Relaxed structures: P63/m Ti3Se4(10-10) on 4H SiC(11-20)

3 cells of Ti3Se4(10-10) on 2 of SiC(11-20), with [1-210] along [0001]; the film is strained by +2.1% and −0.5% in the plane and −0.4% along its normal. The learned potential PET-MAD placed the film on the substrate, for up to three pairs of terminations. DFT then relaxed up to 6 Å on each side of the interface, with the rest of the substrate held and the rest of the film rigid, and the same atoms of each slab alone.

The interface (96 C, 48 Se, 96 Si and 36 Ti atoms), relaxed in r2SCAN+rVV10:
276
Lattice="0 10.0628 0 -10.6485 0 0 0 0 48" pbc="T T F"
C -8.004 1.851 6.955
C -2.679 1.851 6.955
C -9.747 4.351 7.037
C -4.423 4.351 7.037
C -7.97 6.88 6.96
C -2.646 6.88 6.96
C -6.23 9.383 7.038
C -0.906 9.383 7.038
Si -7.798 0.123 7.197
Si -2.474 0.123 7.197
Si -9.568 2.62 7.224
Si -4.244 2.62 7.224
Si -8.181 5.153 7.2
Si -2.856 5.153 7.2
Si -6.407 7.652 7.226
Si -1.083 7.652 7.226
Si -7.104 2.509 8.446
Si -1.78 2.509 8.446
Si -8.872 7.544 8.447
Si -3.547 7.544 8.447
C -5.346 1.866 8.493
C -0.022 1.866 8.493
C -7.098 4.388 8.491
C -1.774 4.388 8.491
Si -5.347 5.022 8.472
Si -0.023 5.022 8.472
C -10.628 6.898 8.493
C -5.304 6.898 8.493
C -8.879 9.423 8.491
C -3.555 9.423 8.491
Si -10.631 10.053 8.474
Si -5.307 10.053 8.474
C -7.984 1.886 10.031
C -2.659 1.886 10.031
C -9.777 4.41 10.043
C -4.453 4.41 10.043
C -7.991 6.919 10.03
C -2.666 6.919 10.03
C -6.199 9.441 10.046
C -0.874 9.441 10.046
Si -9.764 2.518 10.062
Si -4.44 2.518 10.062
Si -8 5.029 10.058
Si -2.675 5.029 10.058
Si -6.21 7.549 10.062
Si -0.886 7.549 10.062
Si -7.976 10.06 10.058
Si -2.652 10.06 10.058
C -5.327 1.882 11.582
C -0.003 1.882 11.582
Si -7.102 2.513 11.575
Si -1.778 2.513 11.575
C -7.101 4.406 11.579
C -1.777 4.406 11.579
Si -5.327 5.027 11.582
Si -0.003 5.027 11.582
C -10.647 6.913 11.582
C -5.323 6.913 11.582
Si -8.872 7.545 11.576
Si -3.548 7.545 11.576
C -8.872 9.437 11.579
C -3.548 9.437 11.579
Si -10.646 10.059 11.582
Si -5.322 10.059 11.582
C -7.986 1.884 13.116
C -2.662 1.884 13.116
Si -9.761 2.515 13.116
Si -4.437 2.515 13.116
C -9.761 4.407 13.116
C -4.437 4.407 13.116
Si -7.986 5.03 13.116
Si -2.662 5.03 13.116
C -7.986 6.916 13.116
C -2.662 6.916 13.116
Si -6.212 7.546 13.116
Si -0.887 7.546 13.116
C -6.212 9.438 13.116
C -0.887 9.438 13.116
Si -7.986 10.062 13.116
Si -2.662 10.062 13.116
C -5.324 1.884 14.653
C 0 1.884 14.653
Si -7.099 2.515 14.653
Si -1.775 2.515 14.653
C -7.099 4.407 14.653
C -1.775 4.407 14.653
Si -5.324 5.03 14.653
Si 0 5.03 14.653
C -5.324 6.916 14.653
C 0 6.916 14.653
Si -8.874 7.546 14.653
Si -3.549 7.546 14.653
C -8.874 9.438 14.653
C -3.549 9.438 14.653
Si -5.324 10.062 14.653
Si 0 10.062 14.653
C -7.986 1.884 16.19
C -2.662 1.884 16.19
Si -9.761 2.515 16.19
Si -4.437 2.515 16.19
C -9.761 4.407 16.19
C -4.437 4.407 16.19
Si -7.986 5.03 16.19
Si -2.662 5.03 16.19
C -7.986 6.916 16.19
C -2.662 6.916 16.19
Si -6.212 7.546 16.19
Si -0.887 7.546 16.19
C -6.212 9.438 16.19
C -0.887 9.438 16.19
Si -7.986 10.062 16.19
Si -2.662 10.062 16.19
C -5.324 1.884 17.727
C 0 1.884 17.727
Si -7.099 2.515 17.727
Si -1.775 2.515 17.727
C -7.099 4.407 17.727
C -1.775 4.407 17.727
Si -5.324 5.03 17.727
Si 0 5.03 17.727
C -5.324 6.916 17.727
C 0 6.916 17.727
Si -8.874 7.546 17.727
Si -3.549 7.546 17.727
C -8.874 9.438 17.727
C -3.549 9.438 17.727
Si -5.324 10.062 17.727
Si 0 10.062 17.727
C -2.66 6.913 19.244
Si -0.884 7.55 19.249
C -7.986 1.882 19.271
C -2.666 1.878 19.267
Si -9.762 2.508 19.279
Si -4.443 2.513 19.281
C -9.755 4.399 19.264
C -4.441 4.407 19.278
Si -7.983 5.027 19.266
Si -2.665 5.025 19.257
C -7.98 6.915 19.262
Si -6.211 7.549 19.263
C -6.206 9.441 19.267
C -0.879 9.442 19.266
Si -7.98 10.06 19.271
Si -2.659 10.058 19.272
Si -10.632 0.011 20.808
Si -5.314 0.014 20.808
C -10.633 1.895 20.829
C -5.318 1.9 20.828
Si -7.101 2.516 20.811
Si -1.771 2.499 20.799
C -7.118 4.408 20.806
C -1.779 4.387 20.777
Si -5.342 5.029 20.817
Si -0.004 5.019 20.785
C -10.629 6.905 20.764
C -5.341 6.915 20.802
Si -8.862 7.549 20.79
Si -3.568 7.545 20.756
C -8.853 9.441 20.82
C -3.545 9.435 20.812
C -2.62 6.854 22.213
Si -2.671 4.989 22.329
Si -0.898 7.557 22.256
C -6.188 9.445 22.35
C -0.894 9.42 22.309
C -8.003 1.878 22.389
C -2.687 1.86 22.369
Si -4.454 2.507 22.446
C -9.757 4.417 22.39
C -4.438 4.41 22.398
Si -7.981 5.019 22.386
C -7.975 6.903 22.36
Si -6.197 7.581 22.366
Si -2.661 10.042 22.386
Si -7.956 10.06 22.38
Si -9.781 2.497 22.46
Si -6.884 2.619 23.683
Si -1.582 2.595 23.662
Si -0.219 5.182 23.656
Si -3.496 7.5 23.67
Si -9.042 7.553 23.72
Si -5.211 0.051 23.846
C -1.762 4.341 23.794
C -7.04 4.367 23.822
Si -5.438 5.158 23.812
C -0.122 6.988 23.846
C -5.31 1.85 23.944
C -0.014 1.822 23.933
C -5.257 6.973 23.858
C -3.487 9.328 23.892
C -8.868 9.389 23.866
Si -0.018 10.061 23.912
Ti -1.562 8.401 25.303
Ti -4.795 8.3 25.602
Ti -8.505 9.018 25.815
Se -8.451 6.481 26.063
Se -4.938 5.806 26.525
Se -1.369 6.088 26.468
Se -3.112 9.405 27.143
Se -10.457 9.553 27.121
Se -6.509 9.563 27.086
Ti -3.175 6.969 27.847
Ti -10.233 7.09 27.846
Ti -6.658 7.069 27.812
Se -10.197 4.81 29.26
Se -6.727 4.804 29.283
Se -3.125 4.772 29.325
Se -8.445 7.812 29.57
Se -4.918 7.805 29.601
Se -1.365 7.787 29.607
Se -8.465 1.444 29.695
Se -4.892 1.465 29.71
Se -1.372 1.469 29.714
Ti -10.265 9.707 29.807
Ti -6.663 9.707 29.8
Ti -3.126 9.695 29.808
Ti -8.468 3.903 30.878
Ti -4.938 3.901 30.861
Ti -1.318 3.904 30.865
Ti -10.233 6.626 31.074
Ti -6.672 6.622 31.086
Ti -3.145 6.621 31.105
Ti -8.458 0.833 32.191
Ti -4.909 0.833 32.191
Ti -1.359 0.833 32.191
Se -10.233 9.064 32.26
Se -6.684 9.064 32.26
Se -3.134 9.064 32.26
Se -10.233 2.738 32.383
Se -6.683 2.738 32.383
Se -3.134 2.738 32.383
Se -8.458 5.738 32.666
Se -4.908 5.738 32.666
Se -1.359 5.738 32.666
Ti -8.458 3.51 34.109
Ti -4.908 3.51 34.109
Ti -1.359 3.51 34.109
Se -8.458 1.038 34.819
Se -4.909 1.038 34.819
Se -1.359 1.038 34.819
Se -10.233 4.465 35.652
Se -6.683 4.465 35.652
Se -3.134 4.465 35.652
Ti -10.233 1.993 36.362
Ti -6.683 1.993 36.362
Ti -3.134 1.993 36.362
Se -10.236 9.863 37.895
Se -6.686 9.863 37.895
Se -3.136 9.863 37.895
Se -8.46 6.638 37.997
Se -4.911 6.638 37.997
Se -1.361 6.638 37.997
Se -8.46 2.85 38.063
Se -4.91 2.85 38.063
Se -1.361 2.85 38.063
Ti -10.232 4.782 38.216
Ti -6.683 4.782 38.216
Ti -3.133 4.782 38.216
Ti -8.46 8.933 39.49
Ti -4.911 8.933 39.49
Ti -1.361 8.933 39.49
Ti -10.234 1.73 39.587
Ti -6.685 1.73 39.587
Ti -3.135 1.73 39.587
Ti -8.459 5.997 40.362
Ti -4.91 5.997 40.362
Ti -1.36 5.997 40.362
Se -10.234 4.19 40.73
Se -6.685 4.19 40.73
Se -3.135 4.19 40.73
Se -8.458 0.819 41.119
Se -4.909 0.819 41.119
Se -1.359 0.819 41.119
Se -10.234 7.758 41.054
Se -6.684 7.758 41.054
Se -3.135 7.758 41.054

The strained slab of P63/m Ti3Se4(10-10) alone (48 Se and 36 Ti atoms), relaxed in r2SCAN+rVV10:
84
Lattice="0 10.0628 0 -10.6485 0 0 0 0 28.8" pbc="T T F"
Ti -4.606 8.239 6.754
Ti -1.562 8.237 6.755
Ti -8.406 8.289 6.89
Se -8.409 5.927 7.084
Se -4.891 5.91 7.096
Se -1.278 5.909 7.097
Se -10.29 9.489 7.912
Se -6.524 9.491 7.914
Se -3.083 9.596 8.105
Ti -10.169 6.975 8.703
Ti -6.649 6.977 8.702
Ti -3.084 7.031 8.658
Se -10.169 4.764 10.168
Se -6.648 4.765 10.168
Se -3.084 4.771 10.182
Se -8.409 7.765 10.449
Se -4.861 7.764 10.447
Se -1.307 7.764 10.447
Se -8.409 1.418 10.578
Se -4.868 1.441 10.597
Se -1.3 1.44 10.597
Ti -10.191 9.662 10.655
Ti -6.626 9.662 10.655
Ti -3.084 9.688 10.684
Ti -4.867 3.872 11.743
Ti -1.301 3.872 11.743
Ti -8.409 3.866 11.752
Ti -10.188 6.608 11.971
Ti -6.629 6.609 11.971
Ti -3.084 6.62 11.971
Ti -8.409 0.806 13.067
Ti -4.859 0.806 13.067
Ti -1.31 0.806 13.067
Se -10.184 9.037 13.136
Se -6.634 9.037 13.136
Se -3.085 9.037 13.136
Se -10.183 2.71 13.259
Se -6.634 2.71 13.259
Se -3.084 2.71 13.259
Se -8.408 5.71 13.542
Se -4.859 5.71 13.542
Se -1.309 5.71 13.542
Ti -8.409 3.483 14.985
Ti -4.859 3.483 14.985
Ti -1.309 3.483 14.985
Se -8.409 1.01 15.695
Se -4.859 1.01 15.695
Se -1.31 1.01 15.695
Se -10.183 4.438 16.527
Se -6.634 4.438 16.527
Se -3.084 4.438 16.527
Ti -10.183 1.965 17.238
Ti -6.634 1.965 17.238
Ti -3.084 1.965 17.238
Se -10.186 9.836 18.771
Se -6.636 9.836 18.771
Se -3.087 9.836 18.771
Se -8.41 2.823 18.939
Se -4.861 2.823 18.939
Se -1.311 2.823 18.939
Se -8.411 6.611 18.873
Se -4.861 6.611 18.873
Se -1.312 6.611 18.873
Ti -10.183 4.754 19.092
Ti -6.633 4.754 19.092
Ti -3.084 4.754 19.092
Ti -8.411 8.905 20.366
Ti -4.861 8.905 20.366
Ti -1.312 8.905 20.366
Ti -10.185 1.703 20.463
Ti -6.635 1.703 20.463
Ti -3.086 1.703 20.463
Ti -8.41 5.969 21.238
Ti -4.86 5.969 21.238
Ti -1.311 5.969 21.238
Se -10.185 4.162 21.606
Se -6.636 4.162 21.606
Se -3.086 4.162 21.606
Se -10.184 7.731 21.93
Se -6.635 7.731 21.93
Se -3.086 7.731 21.93
Se -8.409 0.791 21.995
Se -4.859 0.791 21.995
Se -1.31 0.791 21.995

The interface (96 C, 48 Se, 96 Si and 36 Ti atoms), relaxed in r2SCAN+rVV10:
276
Lattice="0 10.0628 0 -10.6485 0 0 0 0 48" pbc="T T F"
C -8.004 1.851 6.967
C -2.679 1.851 6.967
C -9.747 4.351 7.049
C -4.423 4.351 7.049
C -7.97 6.88 6.971
C -2.646 6.88 6.971
C -6.23 9.383 7.05
C -0.906 9.383 7.05
Si -7.798 0.123 7.209
Si -2.474 0.123 7.209
Si -9.568 2.62 7.236
Si -4.244 2.62 7.236
Si -8.181 5.153 7.212
Si -2.856 5.153 7.212
Si -6.407 7.652 7.239
Si -1.083 7.652 7.239
C -5.346 1.866 8.505
C -0.022 1.866 8.505
Si -7.104 2.509 8.458
Si -1.78 2.509 8.458
C -7.098 4.388 8.503
C -1.774 4.388 8.503
Si -5.347 5.022 8.484
Si -0.023 5.022 8.484
C -10.628 6.898 8.505
C -5.304 6.898 8.505
Si -8.872 7.544 8.459
Si -3.547 7.544 8.459
C -8.879 9.423 8.503
C -3.555 9.423 8.503
Si -10.631 10.053 8.486
Si -5.307 10.053 8.486
C -7.984 1.886 10.043
C -2.659 1.886 10.043
C -7.991 6.919 10.042
C -2.666 6.919 10.042
Si -9.764 2.518 10.074
Si -4.44 2.518 10.074
C -9.777 4.41 10.055
C -4.453 4.41 10.055
Si -8 5.029 10.07
Si -2.675 5.029 10.07
Si -6.21 7.549 10.074
Si -0.886 7.549 10.074
C -6.199 9.441 10.058
C -0.874 9.441 10.058
Si -7.976 10.06 10.07
Si -2.652 10.06 10.07
C -5.327 1.882 11.594
C -0.003 1.882 11.594
Si -7.102 2.513 11.587
Si -1.778 2.513 11.587
C -7.101 4.406 11.591
C -1.777 4.406 11.591
Si -5.327 5.027 11.594
Si -0.003 5.027 11.594
C -10.647 6.913 11.594
C -5.323 6.913 11.594
Si -8.872 7.545 11.588
Si -3.548 7.545 11.588
C -8.872 9.437 11.591
C -3.548 9.437 11.591
Si -10.646 10.059 11.594
Si -5.322 10.059 11.594
C -7.986 1.884 13.128
C -2.662 1.884 13.128
Si -9.761 2.515 13.128
Si -4.437 2.515 13.128
C -9.761 4.407 13.128
C -4.437 4.407 13.128
Si -7.986 5.03 13.128
Si -2.662 5.03 13.128
C -7.986 6.916 13.128
C -2.662 6.916 13.128
Si -6.212 7.546 13.128
Si -0.887 7.546 13.128
C -6.212 9.438 13.128
C -0.887 9.438 13.128
Si -7.986 10.062 13.128
Si -2.662 10.062 13.128
C -5.324 1.884 14.665
C 0 1.884 14.665
Si -7.099 2.515 14.665
Si -1.775 2.515 14.665
C -7.099 4.407 14.665
C -1.775 4.407 14.665
Si -5.324 5.03 14.665
Si 0 5.03 14.665
C -5.324 6.916 14.665
C 0 6.916 14.665
Si -8.874 7.546 14.665
Si -3.549 7.546 14.665
C -8.874 9.438 14.665
C -3.549 9.438 14.665
Si -5.324 10.062 14.665
Si 0 10.062 14.665
C -7.986 1.884 16.202
C -2.662 1.884 16.202
Si -9.761 2.515 16.202
Si -4.437 2.515 16.202
C -9.761 4.407 16.202
C -4.437 4.407 16.202
Si -7.986 5.03 16.202
Si -2.662 5.03 16.202
C -7.986 6.916 16.202
C -2.662 6.916 16.202
Si -6.212 7.546 16.202
Si -0.887 7.546 16.202
C -6.212 9.438 16.202
C -0.887 9.438 16.202
Si -7.986 10.062 16.202
Si -2.662 10.062 16.202
C -5.324 1.884 17.739
C 0 1.884 17.739
Si -7.099 2.515 17.739
Si -1.775 2.515 17.739
C -7.099 4.407 17.739
C -1.775 4.407 17.739
Si -5.324 5.03 17.739
Si 0 5.03 17.739
C -5.324 6.916 17.739
C 0 6.916 17.739
Si -8.874 7.546 17.739
Si -3.549 7.546 17.739
C -8.874 9.438 17.739
C -3.549 9.438 17.739
Si -5.324 10.062 17.739
Si 0 10.062 17.739
Si -7.987 -0.001 19.267
Si -2.665 -0.001 19.269
C -7.988 1.884 19.273
C -2.659 1.887 19.262
Si -9.757 2.51 19.286
Si -4.439 2.515 19.275
C -9.767 4.406 19.286
C -4.435 4.407 19.288
Si -7.987 5.031 19.266
Si -2.663 5.027 19.294
C -7.989 6.914 19.272
C -2.658 6.911 19.291
Si -6.21 7.545 19.271
Si -0.888 7.54 19.293
C -6.215 9.437 19.276
C -0.891 9.433 19.281
Si -5.324 0.003 20.809
C -10.637 1.876 20.835
C -5.333 1.889 20.805
Si -7.11 2.512 20.818
Si -1.76 2.511 20.791
C -7.099 4.403 20.783
Si -5.32 5.038 20.83
Si -0.017 5.026 20.82
C -5.325 6.923 20.797
Si -3.548 7.546 20.827
Si -8.878 7.551 20.805
C -8.87 9.433 20.786
C -3.551 9.432 20.79
Si -10.636 10.053 20.802
C -1.782 4.408 20.856
C -0.004 6.912 20.854
C -2.668 1.861 22.254
Si -4.408 2.525 22.326
C -9.768 4.373 22.349
Si -8.005 5.009 22.318
C -7.983 6.89 22.323
Si -2.685 10.055 22.345
C -8.003 1.849 22.361
Si -9.773 2.488 22.42
C -4.407 4.4 22.405
Si -2.663 5.045 22.43
C -2.631 6.912 22.431
Si -6.223 7.538 22.351
Si -0.871 7.538 22.432
C -6.24 9.438 22.37
C -0.92 9.415 22.375
Si -8.001 10.051 22.355
Si -10.516 0.093 23.684
Si -5.194 0.102 23.743
C -7.072 4.28 23.654
Si -1.878 2.438 23.828
Si -6.984 2.495 23.827
Si -5.493 5.101 23.801
C -5.359 6.873 23.771
Si -8.846 7.618 23.786
Si -3.746 7.636 23.767
C -8.943 9.379 23.761
C -3.593 9.42 23.788
C -5.191 1.907 23.866
C -1.68 4.34 23.927
Si -10.582 4.99 23.866
C -10.527 6.834 23.949
C -0.101 1.862 23.955
Ti -3.86 2.087 25.684
Se -9.377 4.274 25.919
Se -7.536 7.197 25.922
Se -2.15 4.206 25.963
Se -0.343 7.245 26.005
Se -5.494 4.223 26.111
Ti -0.198 2.141 26.172
Se -3.761 7.303 26.152
Se -5.829 0.393 26.317
Se -2.042 0.36 26.412
Ti -7.566 2.435 26.434
Se -9.107 0.443 26.484
Ti -5.733 8.062 27.549
Ti -7.442 5.366 27.615
Ti -0.418 5.381 27.636
Ti -9.247 8.08 27.617
Ti -3.8 5.376 27.706
Ti -2 8.077 27.689
Se -3.841 2.821 28.562
Se -0.358 2.908 28.741
Ti -5.657 1.071 28.819
Ti -2.096 1.067 28.847
Ti -9.191 1.155 28.903
Se -7.398 2.955 28.886
Se -7.435 9.233 29.074
Se -3.897 9.224 29.06
Se -0.293 9.278 29.107
Se -9.213 6.156 29.272
Se -5.664 6.174 29.267
Se -2.093 6.169 29.384
Ti -9.197 8.454 30.777
Ti -5.648 8.454 30.777
Ti -2.098 8.454 30.777
Se -9.197 0.864 31.487
Se -5.648 0.864 31.487
Se -2.098 0.864 31.487
Se -7.422 7.498 32.319
Se -3.873 7.498 32.319
Se -0.323 7.498 32.319
Ti -7.422 9.971 33.029
Ti -3.873 9.971 33.029
Ti -0.323 9.971 33.029
Se -7.422 2.135 34.473
Se -3.873 2.135 34.473
Se -0.323 2.135 34.473
Se -9.197 9.197 34.756
Se -5.648 9.197 34.756
Se -2.098 9.197 34.756
Se -9.197 5.462 34.878
Se -5.648 5.462 34.878
Se -2.098 5.462 34.878
Ti -7.423 7.293 34.947
Ti -3.873 7.293 34.947
Ti -0.323 7.293 34.947
Ti -9.197 3.044 36.049
Ti -5.647 3.044 36.049
Ti -2.098 3.044 36.049
Ti -7.423 0.32 36.272
Ti -3.873 0.32 36.272
Ti -0.324 0.32 36.272
Ti -9.196 6.147 37.326
Ti -5.646 6.147 37.326
Ti -2.097 6.147 37.326
Se -7.422 7.967 37.42
Se -3.873 7.967 37.42
Se -0.323 7.967 37.42
Se -7.423 4.229 37.535
Se -3.873 4.229 37.535
Se -0.324 4.229 37.535
Se -9.199 1.219 37.837
Se -5.649 1.219 37.837
Se -2.1 1.219 37.837
Ti -9.195 3.434 39.3
Ti -5.646 3.434 39.3
Ti -2.096 3.434 39.3
Se -9.194 5.987 40.007
Se -5.644 5.987 40.007
Se -2.095 5.987 40.007
Se -7.423 2.353 40.859
Se -3.874 2.353 40.859
Se -0.324 2.353 40.859
Ti -7.417 4.702 41.122
Ti -3.867 4.702 41.122
Ti -0.318 4.702 41.122

The strained slab of P63/m Ti3Se4(10-10) alone (48 Se and 36 Ti atoms), relaxed in r2SCAN+rVV10:
84
Lattice="0 10.0628 0 -10.6485 0 0 0 0 28.8" pbc="T T F"
Se -7.432 7.235 6.84
Se -3.882 7.235 6.84
Se -0.333 7.235 6.84
Se -9.207 4.144 6.865
Se -5.657 4.144 6.865
Se -2.108 4.144 6.865
Se -9.207 0.56 7.214
Se -5.657 0.56 7.214
Se -2.108 0.56 7.214
Ti -7.432 2.391 7.507
Ti -3.883 2.391 7.507
Ti -0.333 2.391 7.507
Ti -9.207 8.177 8.359
Ti -5.657 8.177 8.359
Ti -2.108 8.177 8.359
Ti -7.432 5.274 8.472
Ti -3.882 5.274 8.472
Ti -0.333 5.274 8.473
Ti -9.207 1.122 9.726
Ti -5.657 1.122 9.726
Ti -2.108 1.122 9.726
Se -7.432 2.99 9.896
Se -3.882 2.99 9.896
Se -0.333 2.99 9.895
Se -7.432 9.274 9.899
Se -3.882 9.274 9.899
Se -0.333 9.274 9.899
Se -9.207 6.23 10.05
Se -5.657 6.23 10.05
Se -2.108 6.23 10.05
Ti -9.207 8.422 11.607
Ti -5.657 8.422 11.607
Ti -2.108 8.422 11.607
Se -9.207 0.832 12.317
Se -5.657 0.832 12.317
Se -2.108 0.832 12.317
Se -7.432 7.467 13.149
Se -3.883 7.467 13.149
Se -0.333 7.467 13.149
Ti -7.432 9.94 13.86
Ti -3.882 9.94 13.86
Ti -0.333 9.94 13.86
Se -7.432 2.104 15.303
Se -3.882 2.104 15.303
Se -0.333 2.104 15.303
Se -9.207 9.166 15.586
Se -5.657 9.166 15.586
Se -2.108 9.166 15.586
Se -9.207 5.431 15.708
Se -5.657 5.431 15.708
Se -2.108 5.431 15.708
Ti -7.432 7.262 15.777
Ti -3.883 7.262 15.777
Ti -0.333 7.262 15.777
Ti -9.207 3.013 16.879
Ti -5.657 3.013 16.879
Ti -2.108 3.013 16.879
Ti -7.432 0.289 17.102
Ti -3.883 0.289 17.102
Ti -0.333 0.289 17.102
Ti -9.205 6.116 18.156
Ti -5.656 6.116 18.156
Ti -2.106 6.116 18.156
Se -7.432 7.936 18.25
Se -3.883 7.936 18.25
Se -0.333 7.936 18.25
Se -7.433 4.198 18.366
Se -3.883 4.198 18.366
Se -0.334 4.198 18.366
Se -9.209 1.188 18.668
Se -5.659 1.188 18.668
Se -2.11 1.188 18.668
Ti -9.205 3.403 20.131
Ti -5.656 3.403 20.131
Ti -2.106 3.403 20.131
Se -9.204 5.956 20.838
Se -5.654 5.956 20.838
Se -2.105 5.956 20.838
Se -7.433 2.322 21.69
Se -3.883 2.322 21.69
Se -0.334 2.322 21.69
Ti -7.426 4.671 21.953
Ti -3.877 4.671 21.953
Ti -0.327 4.671 21.953
